Relaxed structures from a DFT study of these cases:
- an O vacancy with added F near the interface of SiO2 on the polar faces of GaN
- an O vacancy near the interface of SiO2 on the polar faces of GaN

They can include metastable forms and reference structures, such as a clean host or a free molecule. Learned potentials proposed many of the starting structures, and made any amorphous part.

A periodic cell (FGa79H6N75O73Si33, charge -1), relaxed in r2SCAN:
267
Lattice="11.4786 0 0 -0.4415 11.4701 0 0.483 -0.349 25.1699" pbc="T T T"
N 2.29 8.868 0.433
N 8.454 7.224 0.501
N 4.584 11.134 0.605
N 9.372 4.201 0.706
N 6.243 4.896 0.749
N 3.212 5.753 0.732
N 0.107 6.5 0.721
N 5.405 8.024 0.697
N 1.895 0.489 0.82
N 1.002 3.489 0.846
N 10.704 9.586 0.823
N 7.713 10.367 0.841
N 10.307 1.207 0.907
N 7.19 1.94 0.899
N 4.102 2.737 0.956
Ga 10.246 7.756 1.248
Ga 4.063 9.365 1.207
Ga 3.713 0.901 1.346
Ga 8.005 5.453 1.26
Ga 1.869 7.082 1.261
Ga 7.191 8.562 1.321
Ga 1.026 10.12 1.302
Ga 6.75 0.126 1.377
Ga 8.969 2.448 1.433
Ga 2.757 4.011 1.432
Ga 11.115 4.758 1.357
Ga 4.991 6.215 1.371
Ga 0.563 1.718 1.482
Ga 5.87 3.201 1.519
Ga 9.445 10.907 1.486
N 10.241 7.79 3.244
N 4.083 9.33 3.218
N 6.744 0.131 3.344
N 3.671 0.903 3.331
N 11.139 4.735 3.32
N 8.051 5.509 3.258
N 4.978 6.267 3.317
N 1.888 7.06 3.252
N 7.182 8.548 3.279
N 1.014 10.087 3.272
N 0.577 1.689 3.411
N 8.943 2.449 3.39
N 5.859 3.201 3.438
N 2.759 3.988 3.369
N 9.409 10.858 3.415
Ga 3.207 5.782 3.946
Ga 0.111 6.535 3.9
Ga 8.498 7.273 3.936
Ga 5.404 8.061 3.919
Ga 2.339 8.83 3.925
Ga 10.736 9.554 3.94
Ga 1.904 0.39 3.962
Ga 10.282 1.182 4.018
Ga 7.181 1.91 4.007
Ga 4.075 2.69 4.002
Ga 0.992 3.484 3.992
Ga 9.366 4.252 3.96
Ga 6.308 5.007 3.979
Ga 7.627 10.326 3.968
Ga 4.535 11.09 3.956
N 1.889 0.386 5.919
N 7.166 1.919 5.947
N 0.992 3.466 5.927
N 9.363 4.249 5.915
N 6.297 5.006 5.93
N 3.222 5.766 5.896
N 0.119 6.526 5.877
N 8.497 7.281 5.903
N 5.418 8.053 5.896
N 2.343 8.834 5.892
N 10.742 9.562 5.897
N 7.628 10.326 5.928
N 4.538 11.094 5.924
N 10.28 1.168 5.968
N 4.07 2.697 5.955
Ga 8.932 2.455 6.538
Ga 11.141 4.734 6.53
Ga 1.9 7.041 6.503
Ga 10.264 7.795 6.536
Ga 9.409 10.822 6.543
Ga 6.747 0.131 6.572
Ga 3.646 0.896 6.559
Ga 0.588 1.676 6.566
Ga 5.851 3.219 6.56
Ga 2.744 3.997 6.561
Ga 8.046 5.512 6.594
Ga 4.977 6.275 6.575
Ga 7.179 8.549 6.573
Ga 4.106 9.314 6.573
Ga 1.009 10.085 6.575
N 1.925 7.04 8.432
N 6.757 0.134 8.531
N 3.64 0.898 8.512
N 0.602 1.665 8.523
N 8.914 2.449 8.467
N 5.838 3.224 8.508
N 2.714 4.005 8.505
N 11.136 4.71 8.474
N 4.984 6.268 8.543
N 10.257 7.796 8.491
N 7.189 8.551 8.541
N 4.123 9.311 8.548
N 9.43 10.806 8.495
N 8.026 5.504 8.559
N 1.012 10.09 8.555
Ga 10.264 1.169 9.018
Ga 0.154 6.516 9
Ga 7.157 1.944 9.141
Ga 4.046 2.723 9.081
Ga 9.368 4.216 9.131
Ga 2.331 8.79 9.143
Ga 4.538 11.125 9.138
Ga 1.905 0.396 9.235
Ga 0.971 3.455 9.194
Ga 3.209 5.768 9.189
Ga 8.507 7.279 9.203
Ga 5.452 8.021 9.219
Ga 10.743 9.539 9.212
Ga 7.67 10.336 9.171
Ga 6.258 4.978 9.251
N 10.229 1.177 10.893
N 0.217 6.514 10.863
N 3.986 2.752 10.965
N 7.119 1.949 11.091
N 9.353 4.199 11.067
N 3.221 5.759 11.113
N 2.369 8.788 11.087
N 7.74 10.358 11.116
N 4.53 11.141 11.121
N 0.895 3.424 11.216
N 8.505 7.261 11.179
N 5.477 8.04 11.245
N 1.928 0.406 11.28
N 6.213 4.943 11.262
N 10.789 9.481 11.258
Ga 4.119 9.331 11.505
Ga 11.101 4.837 11.611
Ga 6.798 0.15 11.708
Ga 0.428 1.565 11.723
Ga 8.919 2.41 11.669
Ga 10.345 7.584 11.681
Ga 9.537 10.905 11.685
Ga 3.747 1.042 11.771
Ga 5.714 3.107 11.76
Ga 2.713 3.991 11.812
Ga 8.014 5.439 11.777
Ga 1.885 6.993 11.79
Ga 7.269 8.61 11.892
Ga 1.1 10.035 11.913
Ga 4.91 6.249 11.987
O 10.623 6.041 13.054
O 10.996 0.355 13.181
O 4.867 2.012 13.23
H 2.724 3.931 13.336
H 1.641 6.931 13.293
O 6.668 -0.17 13.447
O 8.955 1.993 13.431
O 8.19 5.282 13.562
O 1.543 9.821 13.643
O 7.421 8.925 13.681
O 4.82 6.28 13.813
Si 9.848 0.937 14.256
Si 9.608 5.57 14.255
Si 7.103 10.35 14.405
O 8.543 11.104 14.707
Si 4.962 2.399 14.848
O 6.074 3.606 14.847
O 3.212 8.053 14.779
Si 2.441 9.469 14.924
O 10.158 4.242 14.961
O 3.596 10.611 15.01
Si 3.936 6.644 15.13
O 9.63 6.824 15.275
O 3.516 2.905 15.357
O 2.819 5.467 15.367
O 10.583 1.68 15.481
O 0.984 3.489 15.694
O 6.161 10.24 15.721
O 5.438 1.173 15.779
Si 10.897 3.206 15.96
Si 2.497 4.001 15.998
O 7.342 5.902 15.98
Si 4.783 11.045 16.04
Si 6.755 4.367 16.123
O 1.563 9.431 16.257
Si 8.508 6.973 16.425
O 4.744 6.838 16.557
O 8.24 8.564 16.633
O 7.896 3.385 16.696
O 10.563 9.902 16.828
O 5.567 4.495 17.206
O 10.324 3.355 17.482
Si 0.556 9.602 17.487
Si 9.091 9.679 17.475
O 4.33 10.682 17.537
O 2.586 4.053 17.576
O 8.199 11.014 17.666
Si 5.198 5.935 17.866
O 9.067 6.482 17.858
Si 8.784 3.24 18.053
O 0.521 8.222 18.341
O 1.064 10.823 18.415
O 6.551 6.419 18.68
O 8.479 1.854 18.8
O 4.001 5.793 18.921
Si 8.073 0.305 19.004
F 4.476 2.811 19.028
Si 2.672 4.825 18.996
O 9.437 9.217 18.993
O 8.348 4.394 19.117
O 1.383 5.819 19.067
Si 8.088 5.998 19.064
Si 4.533 11.027 19.126
O 6.513 0.061 19.22
O 3.947 0.637 19.616
Si 0.961 7.275 19.58
Si 1.432 -0.08 19.955
O 4.215 9.662 20.006
O 1.803 1.471 20.121
Si 3.37 2.201 20.092
O 2.633 3.756 20.164
O 2.232 7.927 20.324
Si 9.608 10.153 20.324
O 8.354 11.171 20.331
O 8.54 6.701 20.443
O 10.914 11.083 20.391
O 11.191 7.078 20.62
Si 2.936 9.254 20.926
O 1.834 10.43 20.961
Si 9.756 7.396 21.268
O 9.576 8.999 21.457
O 4.117 2.302 21.575
O 5.345 0.036 22.315
O 3.253 8.874 22.492
Si 4.854 1.512 22.725
O 9.642 6.766 22.792
O 5.731 8.977 23.441
O 1.071 7.683 23.537
O 6.078 2.215 23.571
O 9.762 2.239 23.63
O 4.904 4.439 23.552
O 8.356 4.43 23.642
O 11.05 4.609 23.553
O 2.314 5.067 23.586
O 1.109 1.219 23.738
O 6.972 6.575 23.654
O 7.782 -0.231 23.812
O 4.292 6.896 23.81
O 8.325 8.65 23.811
Si 2.266 8.719 23.768
O 1.65 10.23 23.846
Ga 5.588 10.728 23.765
O 9.911 10.664 23.832
O 3.692 1.09 23.88
Ga 0.748 5.922 23.914
Si 8.527 7.062 23.92
Si 9.783 3.78 24.048
Ga 6.601 3.978 23.954
Ga 10.851 0.906 24.092
Si 3.772 5.381 24.099
Si 5.735 7.565 24.092
Si 2.326 0.315 24.214
Si 8.44 10.18 24.233
H 7.637 1.559 25.042
H 1.498 3.089 24.992
H 11.128 9.354 24.976
H 4.658 2.403 25.108

A periodic cell (FGa79H6N75O73Si33, net moment 1 μB), relaxed in r2SCAN:
267
Lattice="11.4786 0 0 -0.4415 11.4701 0 0.483 -0.349 25.1699" pbc="T T T"
N 8.433 7.224 0.513
N 2.266 8.861 0.456
N 4.569 11.122 0.61
N 9.353 4.197 0.702
N 3.194 5.744 0.726
N 0.089 6.49 0.728
N 5.384 8.026 0.695
N 6.223 4.895 0.751
N 10.681 9.577 0.836
N 7.696 10.37 0.842
N 1.858 0.47 0.864
N 10.289 1.203 0.915
N 7.171 1.937 0.902
N 0.983 3.48 0.857
N 4.084 2.736 0.977
Ga 4.045 9.359 1.23
Ga 7.988 5.449 1.271
Ga 1.851 7.069 1.279
Ga 10.227 7.749 1.263
Ga 7.171 8.566 1.334
Ga 0.996 10.103 1.344
Ga 6.732 0.125 1.393
Ga 3.693 0.894 1.355
Ga 8.95 2.446 1.442
Ga 2.736 4.007 1.448
Ga 11.094 4.749 1.371
Ga 4.971 6.215 1.379
Ga 0.537 1.717 1.515
Ga 5.855 3.199 1.533
Ga 9.426 10.903 1.502
N 4.066 9.327 3.226
N 6.728 0.13 3.35
N 3.655 0.899 3.336
N 11.122 4.732 3.326
N 8.035 5.508 3.259
N 4.962 6.267 3.318
N 1.873 7.056 3.258
N 10.226 7.786 3.25
N 7.165 8.548 3.284
N 0.996 10.08 3.296
N 0.559 1.687 3.431
N 8.928 2.447 3.393
N 5.845 3.201 3.445
N 2.741 3.987 3.377
N 9.392 10.856 3.423
Ga 0.094 6.532 3.912
Ga 8.482 7.272 3.942
Ga 5.389 8.06 3.929
Ga 2.324 8.825 3.941
Ga 1.89 0.387 3.976
Ga 10.264 1.18 4.034
Ga 7.168 1.909 4.016
Ga 4.06 2.688 4.008
Ga 0.975 3.484 4.006
Ga 9.35 4.25 3.968
Ga 6.292 5.008 3.985
Ga 3.193 5.78 3.955
Ga 10.716 9.55 3.958
Ga 7.611 10.325 3.98
Ga 4.52 11.089 3.967
N 1.876 0.386 5.927
N 7.155 1.918 5.949
N 0.977 3.467 5.934
N 9.351 4.249 5.916
N 6.285 5.008 5.93
N 3.21 5.768 5.898
N 0.107 6.528 5.882
N 8.485 7.284 5.904
N 5.406 8.056 5.899
N 2.331 8.835 5.9
N 10.728 9.563 5.908
N 7.616 10.328 5.933
N 4.526 11.094 5.929
N 10.267 1.167 5.977
N 4.057 2.697 5.957
Ga 8.92 2.457 6.544
Ga 11.128 4.736 6.535
Ga 1.888 7.043 6.509
Ga 10.251 7.797 6.543
Ga 6.736 0.132 6.577
Ga 3.633 0.896 6.564
Ga 0.576 1.677 6.574
Ga 5.84 3.22 6.557
Ga 2.731 3.999 6.561
Ga 8.036 5.515 6.594
Ga 4.965 6.277 6.576
Ga 7.168 8.552 6.577
Ga 4.093 9.315 6.581
Ga 0.996 10.085 6.584
Ga 9.395 10.823 6.556
N 1.917 7.048 8.434
N 6.75 0.136 8.533
N 3.63 0.899 8.514
N 0.593 1.668 8.528
N 8.908 2.453 8.469
N 5.831 3.225 8.501
N 2.703 4.011 8.499
N 11.127 4.715 8.475
N 4.975 6.273 8.538
N 10.248 7.802 8.495
N 7.181 8.558 8.541
N 9.42 10.81 8.505
N 8.021 5.511 8.554
N 4.113 9.315 8.553
N 1.002 10.092 8.561
Ga 10.255 1.173 9.024
Ga 0.146 6.522 8.997
Ga 7.151 1.947 9.136
Ga 4.036 2.729 9.063
Ga 9.36 4.221 9.13
Ga 4.531 11.129 9.138
Ga 1.894 0.397 9.239
Ga 0.962 3.459 9.191
Ga 6.254 4.982 9.232
Ga 3.2 5.773 9.181
Ga 8.498 7.285 9.202
Ga 5.445 8.026 9.215
Ga 2.321 8.796 9.152
Ga 10.735 9.544 9.22
Ga 7.66 10.34 9.178
N 10.223 1.184 10.899
N 3.977 2.763 10.944
N 0.216 6.525 10.857
N 7.118 1.955 11.081
N 9.348 4.208 11.067
N 3.216 5.767 11.104
N 2.362 8.799 11.099
N 7.732 10.367 11.126
N 4.525 11.147 11.123
N 0.889 3.431 11.21
N 6.216 4.95 11.232
N 8.499 7.273 11.176
N 5.473 8.047 11.237
N 1.921 0.409 11.29
N 10.786 9.491 11.27
Ga 4.116 9.335 11.503
Ga 11.098 4.846 11.598
Ga 6.791 0.162 11.711
Ga 3.74 1.053 11.738
Ga 0.424 1.575 11.724
Ga 8.913 2.42 11.666
Ga 5.713 3.122 11.722
Ga 10.341 7.595 11.673
Ga 9.531 10.913 11.689
Ga 2.707 3.999 11.792
Ga 8.008 5.451 11.762
Ga 1.88 6.999 11.787
Ga 4.917 6.25 11.944
Ga 7.261 8.617 11.895
Ga 1.097 10.04 11.937
O 10.621 6.063 13.039
O 10.997 0.373 13.189
O 4.893 2.068 13.194
H 2.711 3.932 13.314
H 1.636 6.934 13.29
O 8.944 2.005 13.431
O 6.645 -0.151 13.454
O 8.175 5.319 13.552
O 7.382 8.936 13.689
O 1.536 9.812 13.679
O 4.88 6.223 13.772
Si 9.601 5.586 14.225
Si 9.84 0.952 14.252
Si 7.086 10.369 14.403
O 3.334 8.078 14.688
O 8.539 11.108 14.691
Si 4.981 2.437 14.801
O 6.154 3.577 14.885
O 10.155 4.249 14.91
Si 2.458 9.421 14.93
Si 3.996 6.645 15.057
O 3.547 10.598 15.129
O 3.559 3.006 15.306
O 2.799 5.55 15.287
O 9.637 6.824 15.267
O 10.571 1.699 15.486
O 1.006 3.502 15.558
O 5.328 1.18 15.71
O 6.155 10.275 15.736
Si 10.928 3.235 15.897
Si 2.488 4.072 15.869
O 7.359 5.866 16.008
Si 4.783 11.08 16.063
Si 6.834 4.31 16.164
O 1.607 9.223 16.282
Si 8.515 6.955 16.411
O 4.805 6.782 16.495
O 8.192 8.539 16.601
O 8.038 3.41 16.731
O 10.597 9.696 16.847
O 5.649 4.43 17.274
Si 9.085 9.621 17.427
O 10.473 3.454 17.452
O 2.536 4.155 17.459
Si 0.582 9.384 17.49
F 6.913 1.182 17.61
O 4.398 10.758 17.607
O 8.343 11.03 17.568
Si 5.285 5.925 17.813
O 9.11 6.507 17.849
Si 8.957 3.279 18.071
O 0.562 8.011 18.364
O 1.048 10.626 18.449
Si 7.97 0.493 18.64
O 6.602 6.42 18.67
O 8.829 1.88 18.869
Si 2.785 4.804 18.894
O 4.054 5.817 18.852
O 9.307 9.152 18.976
O 8.451 4.412 19.131
Si 8.145 6.005 19.055
Si 4.629 11.092 19.174
O 6.695 -0.265 19.422
O 1.484 5.656 19.353
O 4.332 1.04 19.462
Si 1.008 7.167 19.678
O 3.112 3.536 19.818
Si 1.297 -0.231 19.942
O 1.822 1.289 20.099
O 4.061 9.863 20.078
O 8.752 -0.188 20.225
Si 3.29 2.005 20.258
O 2.274 7.912 20.345
Si 9.483 10.097 20.27
O 10.758 11.081 20.311
O 8.565 6.695 20.448
O 11.215 7.072 20.696
Si 2.865 9.266 20.995
O 1.675 10.368 21.022
Si 9.754 7.381 21.304
O 9.516 8.996 21.439
O 3.903 2.192 21.738
O 5.329 0.035 22.336
O 3.223 8.913 22.54
Si 4.813 1.465 22.838
O 9.629 6.773 22.822
O 5.719 8.956 23.404
O 4.891 4.455 23.518
O 11.03 4.603 23.538
O 1.07 7.657 23.535
O 6.029 2.227 23.6
O 9.764 2.233 23.618
O 8.336 4.409 23.629
O 2.302 5.053 23.564
O 1.11 1.203 23.737
O 6.957 6.569 23.664
O 7.764 -0.241 23.795
O 4.265 6.9 23.811
Si 2.238 8.704 23.825
O 8.307 8.655 23.811
Ga 5.579 10.693 23.786
O 9.894 10.668 23.824
Ga 0.734 5.9 23.936
Si 8.505 7.07 23.946
O 1.589 10.204 23.884
O 3.693 1 23.986
Si 9.766 3.772 24.046
Ga 6.58 4.002 23.976
Ga 10.844 0.905 24.115
Si 3.754 5.379 24.099
Si 5.714 7.56 24.094
Si 8.427 10.185 24.242
Si 2.285 0.277 24.276
H 7.621 1.557 25.046
H 1.477 3.073 25.003
H 11.115 9.349 24.99
H 4.65 2.416 25.132

A periodic cell (FGa79H6N75O73Si33, net moment 1 μB), relaxed in r2SCAN:
267
Lattice="11.4786 0 0 -0.4415 11.4701 0 0.483 -0.349 25.1699" pbc="T T T"
N 2.29 8.898 0.415
N 8.439 7.258 0.535
N 4.57 11.154 0.568
N 9.356 4.227 0.669
N 6.234 4.924 0.702
N 3.204 5.779 0.68
N 0.094 6.521 0.685
N 5.405 8.054 0.659
N 1.866 0.504 0.814
N 0.987 3.51 0.815
N 10.69 9.603 0.799
N 7.696 10.4 0.82
N 10.293 1.232 0.882
N 7.172 1.967 0.864
N 4.087 2.765 0.933
Ga 7.991 5.471 1.248
Ga 1.858 7.101 1.228
Ga 10.238 7.776 1.24
Ga 4.058 9.386 1.185
Ga 3.696 0.923 1.315
Ga 11.098 4.778 1.327
Ga 4.98 6.242 1.335
Ga 7.174 8.598 1.32
Ga 1.007 10.133 1.29
Ga 6.731 0.157 1.353
Ga 8.95 2.473 1.403
Ga 2.739 4.04 1.397
Ga 0.542 1.745 1.472
Ga 5.856 3.231 1.484
Ga 9.433 10.93 1.462
N 8.026 5.521 3.232
N 1.865 7.071 3.214
N 10.221 7.803 3.222
N 4.061 9.343 3.187
N 6.717 0.149 3.313
N 3.645 0.916 3.296
N 2.733 4.005 3.332
N 11.113 4.75 3.286
N 4.955 6.282 3.279
N 7.157 8.567 3.263
N 0.989 10.098 3.25
N 0.551 1.704 3.391
N 8.917 2.465 3.356
N 5.834 3.219 3.4
N 9.385 10.872 3.386
Ga 1.88 0.403 3.933
Ga 9.342 4.264 3.931
Ga 3.183 5.795 3.913
Ga 0.087 6.546 3.874
Ga 8.474 7.286 3.907
Ga 5.379 8.073 3.892
Ga 2.315 8.838 3.891
Ga 10.708 9.566 3.916
Ga 7.602 10.345 3.942
Ga 4.509 11.105 3.925
Ga 10.252 1.196 3.989
Ga 7.155 1.928 3.974
Ga 4.05 2.705 3.962
Ga 0.966 3.502 3.961
Ga 6.281 5.021 3.95
N 0.082 6.531 5.846
N 1.853 0.39 5.889
N 10.239 1.174 5.935
N 7.131 1.926 5.91
N 4.035 2.7 5.914
N 0.956 3.475 5.893
N 9.331 4.255 5.88
N 6.263 5.011 5.897
N 3.185 5.77 5.864
N 8.464 7.286 5.868
N 5.384 8.058 5.864
N 2.307 8.833 5.853
N 10.702 9.564 5.867
N 7.593 10.334 5.895
N 4.503 11.099 5.891
Ga 6.714 0.138 6.532
Ga 3.61 0.903 6.522
Ga 0.546 1.685 6.522
Ga 8.894 2.465 6.505
Ga 5.814 3.222 6.52
Ga 2.709 3.995 6.521
Ga 11.104 4.739 6.5
Ga 4.941 6.277 6.537
Ga 1.859 7.044 6.469
Ga 10.225 7.797 6.507
Ga 7.148 8.555 6.534
Ga 4.066 9.317 6.528
Ga 0.97 10.082 6.529
Ga 9.371 10.828 6.512
Ga 8.015 5.518 6.557
N 8.867 2.456 8.431
N 11.091 4.706 8.444
N 1.867 7.036 8.399
N 6.715 0.132 8.49
N 3.593 0.893 8.483
N 0.544 1.668 8.475
N 5.793 3.217 8.466
N 2.671 3.986 8.465
N 7.993 5.504 8.517
N 4.938 6.261 8.502
N 10.206 7.788 8.462
N 7.152 8.55 8.499
N 4.07 9.305 8.501
N 0.958 10.072 8.504
N 9.383 10.803 8.462
Ga 10.208 1.17 8.974
Ga 4.01 2.722 9.048
Ga 0.097 6.509 8.976
Ga 1.828 0.38 9.145
Ga 7.115 1.942 9.105
Ga 9.323 4.217 9.111
Ga 3.152 5.754 9.12
Ga 2.28 8.786 9.103
Ga 7.622 10.334 9.135
Ga 4.502 11.11 9.075
Ga 0.921 3.451 9.157
Ga 6.232 4.969 9.191
Ga 8.457 7.272 9.179
Ga 5.411 8.025 9.15
Ga 10.69 9.529 9.173
N 10.164 1.171 10.847
N 0.142 6.5 10.843
N 7.076 1.946 11.044
N 3.954 2.723 10.955
N 3.144 5.727 11.039
N 9.3 4.199 11.055
N 2.308 8.781 11.056
N 7.676 10.356 11.083
N 4.48 11.116 11.075
N 1.827 0.372 11.183
N 0.838 3.413 11.18
N 6.191 4.934 11.178
N 8.442 7.251 11.164
N 5.432 8.046 11.16
N 10.724 9.464 11.219
Ga 3.623 0.971 11.527
Ga 4.064 9.305 11.462
Ga 8.866 2.404 11.636
Ga 11.041 4.83 11.605
Ga 9.476 10.895 11.631
Ga 6.743 0.162 11.675
Ga 0.361 1.559 11.664
Ga 1.824 6.975 11.727
Ga 10.277 7.575 11.664
Ga 5.697 3.124 11.754
Ga 2.66 3.964 11.778
Ga 7.964 5.434 11.79
Ga 4.87 6.237 11.775
Ga 7.21 8.61 11.859
Ga 1.023 10.016 11.877
O 10.948 0.325 13.117
O 10.536 6.048 13.068
H 1.543 6.935 13.223
O 5.085 2.316 13.314
H 2.642 3.848 13.295
O 6.605 -0.152 13.417
O 8.935 1.997 13.403
O 8.122 5.242 13.59
O 4.736 6.251 13.573
O 1.431 9.92 13.634
O 7.348 8.941 13.652
Si 9.826 0.924 14.203
Si 9.547 5.515 14.276
Si 7.051 10.372 14.369
O 3.203 8.145 14.51
O 8.498 11.113 14.68
Si 3.778 6.649 14.785
Si 2.395 9.518 14.849
Si 5.039 2.568 14.916
O 10.207 4.193 14.923
O 2.585 5.56 15.045
O 3.533 10.67 14.99
O 6.071 3.768 15.253
O 10.633 1.643 15.404
O 3.558 3.047 15.37
O 9.514 6.681 15.393
O 1.054 3.468 15.746
O 6.114 10.284 15.699
O 5.413 1.241 15.766
Si 10.965 3.155 15.905
Si 2.506 4.155 15.878
Si 4.743 11.118 15.98
O 4.559 6.551 16.238
O 1.597 9.348 16.241
O 7.173 5.971 16.334
Si 6.746 4.412 16.551
Si 8.47 6.906 16.599
O 8.223 8.501 16.733
O 8.064 3.542 16.924
O 10.585 9.762 16.882
O 2.792 4.565 17.39
O 10.524 3.243 17.468
Si 0.602 9.507 17.488
Si 9.107 9.596 17.535
O 4.281 10.791 17.496
O 8.25 10.955 17.696
O 5.756 4.245 17.821
O 9.134 6.44 18.002
Si 9.051 3.186 18.16
O 0.636 8.158 18.403
O 1.044 10.768 18.427
O 8.697 1.779 18.843
Si 2.825 4.901 18.947
Si 4.985 -0.193 19.016
Si 8.119 0.288 18.999
O 6.527 0.266 19.098
O 9.417 9.115 19.058
Si 5.661 5.007 19.237
O 4.092 1.128 19.284
O 1.542 5.806 19.303
O 8.891 4.266 19.359
O 4.203 5.67 19.361
Si 8.496 5.833 19.357
O 6.883 6.049 19.379
O 2.814 3.503 19.715
Si 1.188 7.329 19.684
Si 1.278 -0.219 19.971
O 4.175 10.063 20.043
Si 3.155 2.039 20.238
O 2.556 7.999 20.205
O 1.707 1.3 20.263
F 5.848 3.929 20.382
Si 9.51 10.073 20.366
O 8.215 11.034 20.359
O 10.766 11.076 20.354
O 9.039 6.556 20.663
O 11.551 7.27 20.872
Si 3.012 9.366 20.935
O 1.722 10.34 20.96
Si 10.077 7.443 21.489
O 3.92 2.242 21.644
O 9.656 9 21.552
O 5.327 0.086 22.303
O 3.299 8.979 22.494
Si 4.817 1.531 22.771
O 9.882 6.874 23.028
O 5.767 8.997 23.374
O 6.042 2.277 23.538
O 4.913 4.5 23.474
O 11.096 4.565 23.518
O 2.325 5.108 23.515
O 1.144 7.689 23.503
O 9.739 2.251 23.599
O 8.376 4.469 23.582
O 7.028 6.609 23.629
O 1.104 1.234 23.7
Ga 5.585 10.736 23.74
O 7.772 -0.202 23.777
O 4.315 6.94 23.767
O 8.324 8.682 23.804
Si 2.297 8.752 23.766
O 1.635 10.247 23.827
O 9.899 10.696 23.811
O 3.685 1.084 23.921
Ga 6.609 4.045 23.909
Ga 0.741 5.936 23.893
Si 9.787 3.795 24.011
Si 8.573 7.109 23.972
Ga 10.842 0.936 24.078
Si 3.777 5.426 24.05
Si 5.769 7.595 24.053
Si 2.298 0.325 24.224
Si 8.429 10.216 24.22
H 7.628 1.583 25.008
H 1.472 3.104 24.961
H 11.118 9.367 24.951
H 4.649 2.441 25.088
